Relaxed structures from a DFT study of the bcc Mo(110) / 12.5 B atoms per nm² / bcc Mo(110) junction

They can include metastable forms and reference structures, such as a clean host or a free molecule. Learned potentials proposed many of the starting structures, and made any amorphous part.

The stack (B7Mo80), relaxed in r2SCAN under constraints:
87
Lattice="7.7178 0 0 2.5726 7.2764 0 0 0 35" pbc="T T F"
Mo 3.859 0 6.5
Mo 1.286 0.91 6.5
Mo 6.431 1.819 6.5
Mo 3.859 2.729 6.5
Mo 1.286 3.638 6.5
Mo 6.431 4.548 6.5
Mo 3.859 5.457 6.5
Mo 9.004 6.367 6.5
Mo 0 0 8.728
Mo 5.145 0.91 8.728
Mo 2.573 1.819 8.728
Mo 7.718 2.729 8.728
Mo 5.145 3.638 8.728
Mo 2.573 4.548 8.728
Mo 7.718 5.457 8.728
Mo 5.145 6.367 8.728
Mo 1.283 0.914 10.942
Mo 6.428 1.823 10.965
Mo 3.861 2.734 10.954
Mo 9.003 3.642 10.965
Mo 6.432 4.547 10.952
Mo 3.866 5.456 10.965
Mo 8.997 6.367 10.955
Mo 6.431 7.27 10.965
Mo 2.576 1.808 13.121
Mo 2.582 7.271 13.121
Mo 5.138 0.926 13.213
Mo 7.716 2.734 13.183
Mo 5.158 3.656 13.17
Mo 2.562 4.56 13.212
Mo 7.699 5.452 13.17
Mo 5.147 6.365 13.221
Mo 1.246 0.968 15.219
Mo 3.816 2.727 15.194
Mo 9.023 6.408 15.193
Mo 6.492 4.463 15.341
Mo 6.429 1.766 15.712
Mo 1.339 3.622 15.71
Mo 3.923 5.397 15.847
Mo 6.467 7.195 15.844
B 2.617 1.73 16.811
B 5.107 3.562 16.805
B 7.804 5.47 16.805
B 2.644 7.208 16.812
B 4.528 1.78 17.105
B 1.957 5.42 17.106
B 4.536 7.229 17.103
Mo 3.231 3.582 18.066
Mo 5.867 5.349 18.137
Mo 8.412 7.244 18.068
Mo 0.717 1.717 18.235
Mo 8.423 4.387 18.649
Mo 3.317 0.757 18.708
Mo 5.915 2.616 18.651
Mo 3.325 6.222 18.708
Mo 7.185 0.76 20.705
Mo 4.62 1.703 20.739
Mo 2.034 2.574 20.706
Mo 7.164 3.513 20.734
Mo 4.602 4.411 20.703
Mo 2 5.307 20.738
Mo 7.17 6.226 20.703
Mo 4.601 7.137 20.783
Mo 0.735 1.689 22.941
Mo 5.889 2.593 22.948
Mo 3.308 3.505 22.935
Mo 8.456 4.409 22.948
Mo 5.886 5.32 22.945
Mo 8.455 7.144 22.935
Mo 3.314 0.776 22.962
Mo 3.309 6.23 22.962
Mo 7.168 0.778 25.177
Mo 4.596 1.687 25.177
Mo 2.023 2.597 25.177
Mo 7.168 3.507 25.177
Mo 4.596 4.416 25.177
Mo 2.023 5.326 25.177
Mo 7.168 6.235 25.177
Mo 4.596 7.145 25.177
Mo 3.309 0.778 27.405
Mo 0.737 1.687 27.405
Mo 5.882 2.597 27.405
Mo 3.309 3.507 27.405
Mo 8.455 4.416 27.405
Mo 5.882 5.326 27.405
Mo 3.309 6.235 27.405
Mo 8.455 7.145 27.405

The stack (B7Mo79), relaxed in r2SCAN under constraints:
86
Lattice="7.7178 0 0 2.5726 7.2764 0 0 0 35" pbc="T T F"
Mo 3.859 0 6.5
Mo 1.286 0.91 6.5
Mo 6.431 1.819 6.5
Mo 3.859 2.729 6.5
Mo 1.286 3.638 6.5
Mo 6.431 4.548 6.5
Mo 3.859 5.457 6.5
Mo 9.004 6.367 6.5
Mo 0 0 8.728
Mo 5.145 0.91 8.728
Mo 2.573 1.819 8.728
Mo 7.718 2.729 8.728
Mo 5.145 3.638 8.728
Mo 2.573 4.548 8.728
Mo 7.718 5.457 8.728
Mo 5.145 6.367 8.728
Mo 3.849 0.005 10.955
Mo 1.287 0.909 10.957
Mo 6.431 1.82 10.959
Mo 3.855 2.731 10.957
Mo 1.287 3.633 10.956
Mo 6.42 4.548 10.957
Mo 3.865 5.455 10.959
Mo 9.004 6.36 10.953
Mo 7.695 5.445 13.146
Mo 0.04 0.001 13.154
Mo 5.132 0.91 13.159
Mo 2.57 1.83 13.204
Mo 7.726 2.74 13.194
Mo 5.15 3.655 13.196
Mo 2.582 4.532 13.187
Mo 5.129 6.367 13.221
Mo 9.034 6.246 15.209
Mo 6.463 1.693 15.351
Mo 3.86 2.769 15.359
Mo 3.867 0.017 15.465
Mo 1.267 0.929 15.473
Mo 8.964 3.652 15.527
Mo 6.416 4.59 15.469
Mo 3.84 5.501 15.643
B 5.631 0.174 16.705
B 5.578 3.033 16.701
B 2.918 1.55 16.904
B 2.021 5.227 17.035
Mo 7.482 0.148 17.838
B 1.455 1.53 17.796
Mo 7.695 5.665 17.835
Mo 7.477 2.918 17.876
B 3.469 5.526 17.939
Mo 4.833 1.521 18.044
Mo 5.164 6.933 17.989
Mo 2.567 3.402 18.109
Mo 5.171 4.276 18.287
B 1.945 5.458 18.812
Mo 1.203 1.376 20.133
Mo 3.663 5.874 20.231
Mo 3.738 0.415 20.304
Mo 6.351 2.243 20.28
Mo 8.848 4.079 20.345
Mo 8.826 6.871 20.343
Mo 3.797 3.115 20.42
Mo 6.352 4.999 20.367
Mo 7.61 0.433 22.514
Mo 2.445 2.245 22.535
Mo 7.601 3.141 22.539
Mo 5.027 4.074 22.546
Mo 2.446 4.984 22.537
Mo 5.011 6.806 22.518
Mo 5.026 1.34 22.557
Mo 7.597 5.898 22.564
Mo 3.736 0.431 24.763
Mo 1.163 1.34 24.763
Mo 6.309 2.25 24.763
Mo 3.736 3.16 24.763
Mo 8.881 4.069 24.763
Mo 6.309 4.979 24.763
Mo 3.736 5.888 24.763
Mo 8.881 6.798 24.763
Mo 7.595 0.431 26.991
Mo 5.022 1.34 26.991
Mo 2.45 2.25 26.991
Mo 7.595 3.16 26.991
Mo 5.022 4.069 26.991
Mo 2.45 4.979 26.991
Mo 7.595 5.888 26.991
Mo 5.022 6.798 26.991

The stack (B7Mo78), relaxed in r2SCAN under constraints:
85
Lattice="7.7178 0 0 2.5726 7.2764 0 0 0 35" pbc="T T F"
Mo 3.859 0 6.5
Mo 1.286 0.91 6.5
Mo 6.431 1.819 6.5
Mo 3.859 2.729 6.5
Mo 1.286 3.638 6.5
Mo 6.431 4.548 6.5
Mo 3.859 5.457 6.5
Mo 9.004 6.367 6.5
Mo 0 0 8.728
Mo 5.145 0.91 8.728
Mo 2.573 1.819 8.728
Mo 7.718 2.729 8.728
Mo 5.145 3.638 8.728
Mo 2.573 4.548 8.728
Mo 7.718 5.457 8.728
Mo 5.145 6.367 8.728
Mo 3.861 0.003 10.953
Mo 1.279 0.911 10.96
Mo 6.437 1.816 10.962
Mo 3.864 2.722 10.953
Mo 8.997 3.638 10.958
Mo 6.436 4.546 10.96
Mo 3.859 5.457 10.958
Mo 8.996 6.372 10.96
Mo 2.552 4.541 13.138
Mo 0.003 0.008 13.2
Mo 5.147 0.907 13.213
Mo 2.563 1.815 13.172
Mo 7.71 2.73 13.217
Mo 5.173 3.619 13.157
Mo 7.713 5.465 13.202
Mo 5.165 6.374 13.171
Mo 3.942 5.361 15.234
Mo 3.798 2.735 15.352
Mo 8.99 3.664 15.413
Mo 9.095 6.314 15.431
Mo 3.84 0.011 15.454
Mo 1.242 0.908 15.514
Mo 6.423 1.83 15.473
Mo 6.464 4.554 15.569
B 5.458 0.376 16.817
B 3.136 6.499 16.812
B 2.315 2.23 17.01
B 4.712 4.056 16.97
Mo 7.921 2.855 17.825
Mo 2.642 4.5 17.763
Mo 5.069 6.315 17.808
Mo 4.475 1.931 17.905
B 6.148 4.231 17.878
Mo 7.745 5.749 17.873
Mo 7.181 0.411 18.059
B 2.294 2.232 18.713
B 4.644 4.196 18.714
Mo 3.658 0.288 20.12
Mo 6.281 4.791 20.14
Mo 1.075 1.134 20.226
Mo 6.257 2.108 20.201
Mo 8.869 3.9 20.195
Mo 3.654 5.757 20.207
Mo 3.656 3.018 20.335
Mo 8.791 6.582 20.254
Mo 4.951 1.173 22.42
Mo 7.524 2.992 22.429
Mo 7.533 5.723 22.43
Mo 4.972 6.62 22.41
Mo 7.515 0.268 22.451
Mo 2.37 2.067 22.466
Mo 4.969 3.921 22.465
Mo 2.383 4.82 22.459
Mo 3.668 0.265 24.664
Mo 1.095 1.175 24.664
Mo 6.24 2.084 24.664
Mo 3.668 2.994 24.664
Mo 8.813 3.903 24.664
Mo 6.24 4.813 24.664
Mo 3.668 5.722 24.664
Mo 8.813 6.632 24.664
Mo 7.527 0.265 26.892
Mo 4.954 1.175 26.892
Mo 2.382 2.084 26.892
Mo 7.527 2.994 26.892
Mo 4.954 3.903 26.892
Mo 2.382 4.813 26.892
Mo 7.527 5.722 26.892
Mo 4.954 6.632 26.892

The stack (B7Mo78), relaxed in r2SCAN under constraints:
85
Lattice="7.7178 0 0 2.5726 7.2764 0 0 0 35" pbc="T T F"
Mo 3.859 0 6.5
Mo 1.286 0.91 6.5
Mo 6.431 1.819 6.5
Mo 3.859 2.729 6.5
Mo 1.286 3.638 6.5
Mo 6.431 4.548 6.5
Mo 3.859 5.457 6.5
Mo 9.004 6.367 6.5
Mo 0 0 8.728
Mo 5.145 0.91 8.728
Mo 2.573 1.819 8.728
Mo 7.718 2.729 8.728
Mo 5.145 3.638 8.728
Mo 2.573 4.548 8.728
Mo 7.718 5.457 8.728
Mo 5.145 6.367 8.728
Mo 3.858 0.002 10.958
Mo 1.283 0.913 10.955
Mo 6.432 1.822 10.951
Mo 3.856 2.728 10.963
Mo 9.004 3.641 10.962
Mo 6.435 4.537 10.95
Mo 3.857 5.454 10.951
Mo 9 6.367 10.958
Mo 5.14 6.356 13.144
Mo 7.716 0.001 13.157
Mo 5.153 0.909 13.197
Mo 2.579 1.842 13.195
Mo 7.721 2.731 13.204
Mo 5.141 3.627 13.181
Mo 2.558 4.545 13.211
Mo 7.726 5.457 13.189
Mo 1.336 0.831 15.338
Mo 6.385 4.568 15.349
Mo 3.823 0.061 15.36
Mo 6.484 1.753 15.422
Mo 3.818 5.49 15.368
Mo 3.884 2.732 15.521
Mo 8.977 3.582 15.523
Mo 9.001 6.351 15.488
B 7.273 5.931 16.846
B 8.179 2.118 16.897
B 4.832 4.231 16.93
B 8.782 5.934 17.707
Mo 0.102 0.189 17.806
Mo 5.101 0.745 17.787
Mo 2.483 1.708 17.779
B 4.381 2.862 17.806
Mo 6.583 3.199 17.843
Mo 5.216 6.233 17.761
Mo 2.771 4.499 17.856
B 8.36 4.537 18.646
B 7.261 5.865 18.578
Mo 4.044 2.653 20.035
Mo 9.089 6.255 20.025
Mo 1.393 0.77 20.146
Mo 3.98 5.386 20.132
Mo 6.553 1.69 20.19
Mo 1.499 3.397 20.22
Mo 6.6 4.478 20.197
Mo 6.48 7.253 20.182
Mo 5.28 0.8 22.348
Mo 2.699 4.436 22.349
Mo 2.712 1.706 22.395
Mo 7.836 2.607 22.388
Mo 5.264 3.53 22.374
Mo 7.845 5.35 22.372
Mo 5.262 6.257 22.383
Mo 2.699 7.156 22.376
Mo 1.413 0.798 24.598
Mo 6.558 1.708 24.598
Mo 3.985 2.618 24.598
Mo 1.413 3.527 24.598
Mo 6.558 4.437 24.598
Mo 3.985 5.346 24.598
Mo 9.13 6.256 24.598
Mo 6.558 7.165 24.598
Mo 5.272 0.798 26.826
Mo 2.699 1.708 26.826
Mo 7.844 2.618 26.826
Mo 5.272 3.527 26.826
Mo 2.699 4.437 26.826
Mo 7.844 5.346 26.826
Mo 5.272 6.256 26.826
Mo 2.699 7.165 26.826

The stack (B7Mo80), relaxed in r2SCAN under constraints:
87
Lattice="7.7178 0 0 2.5726 7.2764 0 0 0 35" pbc="T T F"
Mo 3.859 0 6.5
Mo 1.286 0.91 6.5
Mo 6.431 1.819 6.5
Mo 3.859 2.729 6.5
Mo 1.286 3.638 6.5
Mo 6.431 4.548 6.5
Mo 3.859 5.457 6.5
Mo 9.004 6.367 6.5
Mo 0 0 8.728
Mo 5.145 0.91 8.728
Mo 2.573 1.819 8.728
Mo 7.718 2.729 8.728
Mo 5.145 3.638 8.728
Mo 2.573 4.548 8.728
Mo 7.718 5.457 8.728
Mo 5.145 6.367 8.728
Mo 6.435 7.272 10.945
Mo 1.286 0.916 10.965
Mo 6.438 1.818 10.957
Mo 3.852 2.729 10.966
Mo 1.286 3.638 10.955
Mo 6.432 4.543 10.965
Mo 3.857 5.451 10.956
Mo 9.008 6.363 10.965
Mo 5.137 0.914 13.123
Mo 5.142 6.376 13.124
Mo 2.571 1.82 13.222
Mo 7.737 2.732 13.172
Mo 5.156 3.625 13.213
Mo 2.56 4.529 13.172
Mo 7.72 5.45 13.184
Mo 2.58 7.259 13.215
Mo 6.412 1.777 15.196
Mo 3.902 5.458 15.197
Mo 6.471 7.218 15.221
Mo 8.943 3.721 15.343
Mo 6.379 4.563 15.715
Mo 9.006 6.42 15.716
Mo 1.251 0.99 15.849
Mo 3.795 2.788 15.851
B 5.075 0.976 16.814
B 7.631 2.715 16.807
B 2.611 4.623 16.807
B 5.102 6.454 16.814
B 3.182 0.955 17.106
B 5.762 2.763 17.109
B 3.191 6.403 17.108
Mo 7.025 0.938 18.069
Mo 1.853 2.833 18.138
Mo 4.489 4.601 18.067
Mo 7.003 6.464 18.235
Mo 1.83 0.149 18.71
Mo 4.394 1.96 18.71
Mo 7.014 3.794 18.652
Mo 9.523 5.566 18.654
Mo 5.679 0.146 20.709
Mo 8.266 1.957 20.707
Mo 5.718 2.875 20.74
Mo 3.117 3.772 20.707
Mo 8.273 4.67 20.736
Mo 5.686 5.609 20.71
Mo 3.1 6.48 20.741
Mo 3.118 1.045 20.785
Mo 6.981 1.038 22.939
Mo 1.833 2.863 22.949
Mo 6.98 3.773 22.95
Mo 4.41 4.677 22.939
Mo 9.548 5.59 22.95
Mo 6.984 6.493 22.945
Mo 1.832 0.13 22.964
Mo 4.409 1.952 22.964
Mo 5.694 0.13 25.18
Mo 3.121 1.04 25.18
Mo 8.266 1.949 25.18
Mo 5.694 2.859 25.18
Mo 3.121 3.769 25.18
Mo 8.266 4.678 25.18
Mo 5.694 5.588 25.18
Mo 3.121 6.497 25.18
Mo 1.835 0.13 27.408
Mo 6.98 1.04 27.408
Mo 4.407 1.949 27.408
Mo 1.835 2.859 27.408
Mo 6.98 3.769 27.408
Mo 4.407 4.678 27.408
Mo 9.553 5.588 27.408
Mo 6.98 6.497 27.408

The stack (B7Mo79), relaxed in r2SCAN under constraints:
86
Lattice="7.7178 0 0 2.5726 7.2764 0 0 0 35" pbc="T T F"
Mo 3.859 0 6.5
Mo 1.286 0.91 6.5
Mo 6.431 1.819 6.5
Mo 3.859 2.729 6.5
Mo 1.286 3.638 6.5
Mo 6.431 4.548 6.5
Mo 3.859 5.457 6.5
Mo 9.004 6.367 6.5
Mo 0 0 8.728
Mo 5.145 0.91 8.728
Mo 2.573 1.819 8.728
Mo 7.718 2.729 8.728
Mo 5.145 3.638 8.728
Mo 2.573 4.548 8.728
Mo 7.718 5.457 8.728
Mo 5.145 6.367 8.728
Mo 1.285 0.907 10.95
Mo 6.43 1.824 10.958
Mo 3.867 2.733 10.953
Mo 9 3.642 10.958
Mo 6.436 4.556 10.957
Mo 3.859 5.454 10.96
Mo 9.002 6.363 10.959
Mo 6.435 7.275 10.957
Mo 2.563 1.814 13.125
Mo 5.154 0.907 13.209
Mo 7.708 2.746 13.182
Mo 5.172 3.657 13.174
Mo 2.567 4.563 13.189
Mo 7.728 5.475 13.219
Mo 5.153 6.346 13.173
Mo 10.254 7.256 13.16
Mo 1.239 0.763 15.237
Mo 3.845 2.792 15.275
Mo 1.273 3.481 15.426
Mo 3.791 0.117 15.457
Mo 6.491 1.844 15.543
Mo 6.518 4.706 15.478
Mo 9.096 6.274 15.542
Mo 3.868 5.422 15.556
B 5.375 3.343 16.693
B 5.462 0.414 16.769
B 2.541 1.835 16.75
B 8.324 4.836 17.035
B 0.845 1.927 17.152
B 2.922 5.859 17.742
Mo 2.071 0.078 17.99
Mo 4.47 1.854 18.016
Mo 7.096 0.552 18.135
Mo 7.118 3.352 18.063
Mo 2.231 3.629 18.067
Mo 7.116 6.258 18.067
Mo 4.723 4.665 18.208
B 9.175 5.662 18.646
Mo 3.208 6.119 20.231
Mo 3.245 0.726 20.323
Mo 0.73 1.639 20.301
Mo 5.87 2.528 20.338
Mo 3.339 3.401 20.43
Mo 8.405 4.366 20.357
Mo 5.864 5.28 20.396
Mo 8.373 7.111 20.373
Mo 7.153 0.712 22.544
Mo 4.568 1.616 22.585
Mo 1.976 2.526 22.567
Mo 7.132 3.434 22.586
Mo 4.563 4.356 22.579
Mo 1.989 5.263 22.559
Mo 7.132 6.181 22.58
Mo 4.551 7.082 22.556
Mo 3.273 0.711 24.795
Mo 0.701 1.621 24.795
Mo 5.846 2.53 24.795
Mo 3.273 3.44 24.795
Mo 8.419 4.35 24.795
Mo 5.846 5.259 24.795
Mo 3.273 6.169 24.795
Mo 8.419 7.078 24.795
Mo 7.132 0.711 27.023
Mo 4.56 1.621 27.023
Mo 1.987 2.53 27.023
Mo 7.132 3.44 27.023
Mo 4.56 4.35 27.023
Mo 1.987 5.259 27.023
Mo 7.132 6.169 27.023
Mo 4.56 7.078 27.023

The stack (B7Mo80), relaxed in r2SCAN under constraints:
87
Lattice="7.7178 0 0 2.5726 7.2764 0 0 0 35" pbc="T T F"
Mo 3.859 0 6.5
Mo 1.286 0.91 6.5
Mo 6.431 1.819 6.5
Mo 3.859 2.729 6.5
Mo 1.286 3.638 6.5
Mo 6.431 4.548 6.5
Mo 3.859 5.457 6.5
Mo 9.004 6.367 6.5
Mo 0 0 8.728
Mo 5.145 0.91 8.728
Mo 2.573 1.819 8.728
Mo 7.718 2.729 8.728
Mo 5.145 3.638 8.728
Mo 2.573 4.548 8.728
Mo 7.718 5.457 8.728
Mo 5.145 6.367 8.728
Mo 3.852 0.002 10.966
Mo 1.291 0.906 10.953
Mo 6.432 1.817 10.952
Mo 3.853 2.733 10.961
Mo 1.293 3.636 10.964
Mo 6.429 4.546 10.955
Mo 3.857 5.462 10.958
Mo 9.01 6.368 10.951
Mo 7.753 2.715 13.143
Mo 0.017 0.02 13.194
Mo 5.134 0.905 13.158
Mo 2.577 1.835 13.238
Mo 5.122 3.635 13.159
Mo 2.572 4.585 13.211
Mo 7.713 5.45 13.158
Mo 5.123 6.372 13.192
Mo 6.452 4.393 15.271
Mo 6.394 1.81 15.369
Mo 3.848 2.717 15.426
Mo 9.013 6.435 15.411
Mo 6.435 7.139 15.417
Mo 1.316 1.007 15.541
Mo 9.023 3.763 15.473
Mo 3.918 5.476 15.537
B 7.558 5.511 16.85
B 4.894 1.187 16.883
B 7.731 2.663 16.86
B 2.751 7.035 16.933
B 3.089 1.282 17.016
B 2.916 4.13 17.006
B 5.752 5.606 16.984
Mo 6.729 1.317 18.329
Mo 9.331 5.785 18.325
Mo 1.624 3.03 18.393
Mo 6.798 4.075 18.44
Mo 6.784 6.931 18.449
Mo 1.633 0.358 18.455
Mo 4.252 4.983 18.497
Mo 4.195 2.4 18.596
Mo 8.069 4.957 20.629
Mo 5.523 0.421 20.674
Mo 2.933 1.343 20.708
Mo 8.075 2.208 20.656
Mo 5.525 3.158 20.707
Mo 2.893 4.077 20.723
Mo 5.512 5.888 20.708
Mo 2.912 6.773 20.672
Mo 1.638 0.423 22.915
Mo 6.791 1.33 22.908
Mo 4.218 2.245 22.912
Mo 1.637 3.155 22.902
Mo 6.795 4.059 22.905
Mo 4.216 4.975 22.915
Mo 9.356 5.885 22.913
Mo 6.795 6.79 22.901
Mo 5.5 0.428 25.138
Mo 2.927 1.338 25.138
Mo 8.072 2.247 25.138
Mo 5.5 3.157 25.138
Mo 2.927 4.066 25.138
Mo 8.072 4.976 25.138
Mo 5.5 5.885 25.138
Mo 2.927 6.795 25.138
Mo 1.641 0.428 27.366
Mo 6.786 1.338 27.366
Mo 4.214 2.247 27.366
Mo 1.641 3.157 27.366
Mo 6.786 4.066 27.366
Mo 4.214 4.976 27.366
Mo 9.359 5.885 27.366
Mo 6.786 6.795 27.366

The stack (B7Mo80), relaxed in r2SCAN under constraints:
87
Lattice="7.7178 0 0 2.5726 7.2764 0 0 0 35" pbc="T T F"
Mo 3.859 0 6.5
Mo 1.286 0.91 6.5
Mo 6.431 1.819 6.5
Mo 3.859 2.729 6.5
Mo 1.286 3.638 6.5
Mo 6.431 4.548 6.5
Mo 3.859 5.457 6.5
Mo 9.004 6.367 6.5
Mo 0 0 8.728
Mo 5.145 0.91 8.728
Mo 2.573 1.819 8.728
Mo 7.718 2.729 8.728
Mo 5.145 3.638 8.728
Mo 2.573 4.548 8.728
Mo 7.718 5.457 8.728
Mo 5.145 6.367 8.728
Mo 1.288 0.909 10.939
Mo 8.998 6.359 10.945
Mo 6.427 1.832 10.964
Mo 3.867 2.729 10.956
Mo 8.994 3.644 10.973
Mo 6.427 4.545 10.964
Mo 3.864 5.444 10.959
Mo 6.437 7.27 10.964
Mo 7.713 -0.001 13.089
Mo 2.598 1.842 13.133
Mo 5.165 0.891 13.196
Mo 7.705 2.738 13.237
Mo 5.174 3.649 13.214
Mo 2.577 4.529 13.188
Mo 7.681 5.428 13.206
Mo 5.15 6.362 13.189
Mo 1.314 0.871 15.14
Mo 3.909 2.701 15.247
Mo 9.057 6.364 15.173
Mo 6.308 4.631 15.472
Mo 3.773 5.442 15.58
Mo 3.895 0.058 15.656
Mo 6.416 1.906 15.828
Mo 8.917 3.676 15.831
B 7.686 0.078 16.758
B 2.526 1.875 16.764
B 7.832 5.488 16.822
B 8.342 1.834 17.039
B 5.812 0.021 17.079
B 3.093 3.656 17.052
Mo 4.573 7.151 17.811
Mo 1.998 5.467 18.044
Mo 4.494 1.832 18.127
Mo 7.115 3.713 18.212
Mo 4.576 4.53 18.418
Mo 7.009 6.459 18.611
Mo 7.066 1.013 18.695
Mo 1.838 2.753 18.701
B 1.364 0.794 19.548
Mo 3.151 1.04 20.729
Mo 5.684 2.848 20.702
Mo 3.166 3.77 20.71
Mo 8.301 4.709 20.7
Mo 5.718 5.535 20.68
Mo 3.143 6.467 20.728
Mo 5.711 0.116 20.762
Mo 8.186 2.094 20.957
Mo 1.847 0.128 22.968
Mo 6.971 1.036 23.012
Mo 4.421 1.956 22.969
Mo 1.869 2.881 23.001
Mo 6.964 3.815 22.995
Mo 4.427 4.685 22.957
Mo 9.568 5.585 22.968
Mo 6.983 6.501 22.959
Mo 5.703 0.139 25.206
Mo 3.13 1.049 25.206
Mo 8.275 1.958 25.206
Mo 5.703 2.868 25.206
Mo 3.13 3.777 25.206
Mo 8.275 4.687 25.206
Mo 5.703 5.596 25.206
Mo 3.13 6.506 25.206
Mo 1.844 0.139 27.434
Mo 6.989 1.049 27.434
Mo 4.416 1.958 27.434
Mo 1.844 2.868 27.434
Mo 6.989 3.777 27.434
Mo 4.416 4.687 27.434
Mo 9.561 5.596 27.434
Mo 6.989 6.506 27.434

The stack (B7Mo80), relaxed in r2SCAN under constraints:
87
Lattice="7.7178 0 0 2.5726 7.2764 0 0 0 35" pbc="T T F"
Mo 3.859 0 6.5
Mo 1.286 0.91 6.5
Mo 6.431 1.819 6.5
Mo 3.859 2.729 6.5
Mo 1.286 3.638 6.5
Mo 6.431 4.548 6.5
Mo 3.859 5.457 6.5
Mo 9.004 6.367 6.5
Mo 0 0 8.728
Mo 5.145 0.91 8.728
Mo 2.573 1.819 8.728
Mo 7.718 2.729 8.728
Mo 5.145 3.638 8.728
Mo 2.573 4.548 8.728
Mo 7.718 5.457 8.728
Mo 5.145 6.367 8.728
Mo 3.853 2.722 10.948
Mo 6.433 4.549 10.939
Mo 3.85 0.004 10.968
Mo 1.282 0.907 10.959
Mo 6.434 1.811 10.957
Mo 1.289 3.637 10.966
Mo 3.857 5.466 10.96
Mo 9.012 6.368 10.959
Mo 5.148 3.644 13.103
Mo 7.735 5.479 13.15
Mo 0.015 0.005 13.193
Mo 5.156 0.895 13.194
Mo 2.536 1.793 13.192
Mo 7.715 2.731 13.182
Mo 2.583 4.523 13.21
Mo 5.136 6.366 13.217
Mo 3.915 2.711 15.174
Mo 6.486 4.479 15.196
Mo 9.051 6.351 15.25
Mo 1.171 0.973 15.387
Mo 6.388 1.809 15.613
Mo 3.814 0.039 15.749
Mo 9.009 3.695 15.72
Mo 3.86 5.488 15.684
B 2.611 1.928 16.78
B 5.105 3.718 16.796
B 7.664 5.531 16.799
B 5.663 0.058 17.067
B 3.193 3.697 17.062
B 5.784 5.443 17.057
Mo 2.028 0.017 17.863
Mo 4.505 1.903 18.036
Mo 9.575 5.539 18.122
Mo 6.991 3.729 18.167
Mo 7.02 1.027 18.535
Mo 1.776 2.873 18.631
Mo 4.353 4.74 18.663
Mo 6.938 6.518 18.682
B 1.24 0.974 19.501
Mo 5.667 0.264 20.723
Mo 3.047 1.125 20.689
Mo 5.581 2.952 20.689
Mo 8.216 4.83 20.703
Mo 3.077 6.604 20.699
Mo 3.031 3.847 20.756
Mo 5.644 5.665 20.787
Mo 8.063 2.227 20.912
Mo 1.753 0.255 22.965
Mo 6.889 1.147 22.994
Mo 4.337 2.064 22.969
Mo 1.773 2.988 22.992
Mo 6.884 3.908 23.007
Mo 4.331 4.799 22.973
Mo 9.474 5.704 22.969
Mo 6.904 6.619 22.971
Mo 5.616 0.25 25.206
Mo 3.043 1.159 25.206
Mo 8.188 2.069 25.206
Mo 5.616 2.979 25.206
Mo 3.043 3.888 25.206
Mo 8.188 4.798 25.206
Mo 5.616 5.707 25.206
Mo 3.043 6.617 25.206
Mo 1.757 0.25 27.434
Mo 6.902 1.159 27.434
Mo 4.33 2.069 27.434
Mo 1.757 2.979 27.434
Mo 6.902 3.888 27.434
Mo 4.33 4.798 27.434
Mo 9.475 5.707 27.434
Mo 6.902 6.617 27.434

The stack (B7Mo80), relaxed in r2SCAN under constraints:
87
Lattice="7.7178 0 0 2.5726 7.2764 0 0 0 35" pbc="T T F"
Mo 3.859 0 6.5
Mo 1.286 0.91 6.5
Mo 6.431 1.819 6.5
Mo 3.859 2.729 6.5
Mo 1.286 3.638 6.5
Mo 6.431 4.548 6.5
Mo 3.859 5.457 6.5
Mo 9.004 6.367 6.5
Mo 0 0 8.728
Mo 5.145 0.91 8.728
Mo 2.573 1.819 8.728
Mo 7.718 2.729 8.728
Mo 5.145 3.638 8.728
Mo 2.573 4.548 8.728
Mo 7.718 5.457 8.728
Mo 5.145 6.367 8.728
Mo 1.291 0.912 10.948
Mo 9.003 6.364 10.947
Mo 6.427 1.83 10.97
Mo 3.864 2.729 10.961
Mo 8.998 3.641 10.963
Mo 6.428 4.55 10.952
Mo 3.862 5.45 10.969
Mo 6.434 7.275 10.961
Mo 0.014 0.02 13.132
Mo 2.568 1.831 13.143
Mo 5.166 0.896 13.194
Mo 7.697 2.755 13.225
Mo 5.139 3.631 13.216
Mo 2.574 4.534 13.194
Mo 7.704 5.439 13.163
Mo 5.153 6.368 13.171
Mo 1.326 0.892 15.205
Mo 9.062 6.355 15.187
Mo 3.803 2.642 15.261
Mo 6.375 4.648 15.363
Mo 3.906 0.041 15.585
Mo 3.812 5.479 15.641
Mo 6.372 1.912 15.827
Mo 8.982 3.659 15.755
B 7.66 0.123 16.773
B 5.069 3.601 16.822
B 7.802 5.508 16.815
B 8.246 1.931 17.033
B 5.776 0.047 17.081
B 3.234 3.777 17.08
Mo 4.539 7.213 17.854
Mo 9.659 5.507 18.049
Mo 7.027 3.758 18.109
Mo 4.482 1.881 18.187
Mo 1.891 2.794 18.573
Mo 4.489 4.758 18.624
Mo 6.967 6.525 18.62
Mo 7.038 1.075 18.7
B 1.325 0.909 19.547
Mo 3.104 1.103 20.733
Mo 5.643 2.931 20.71
Mo 3.1 3.841 20.716
Mo 8.278 4.781 20.694
Mo 3.105 6.575 20.736
Mo 5.681 0.196 20.765
Mo 5.71 5.625 20.753
Mo 8.148 2.206 20.932
Mo 1.811 0.222 22.975
Mo 6.942 1.122 23.01
Mo 4.387 2.042 22.973
Mo 1.833 2.96 23.006
Mo 6.938 3.891 23.01
Mo 4.386 4.769 22.966
Mo 9.533 5.67 22.975
Mo 6.95 6.589 22.973
Mo 5.67 0.222 25.214
Mo 3.097 1.132 25.214
Mo 8.242 2.041 25.214
Mo 5.67 2.951 25.214
Mo 3.097 3.86 25.214
Mo 8.242 4.77 25.214
Mo 5.67 5.679 25.214
Mo 3.097 6.589 25.214
Mo 1.811 0.222 27.442
Mo 6.956 1.132 27.442
Mo 4.384 2.041 27.442
Mo 1.811 2.951 27.442
Mo 6.956 3.86 27.442
Mo 4.384 4.77 27.442
Mo 9.529 5.679 27.442
Mo 6.956 6.589 27.442
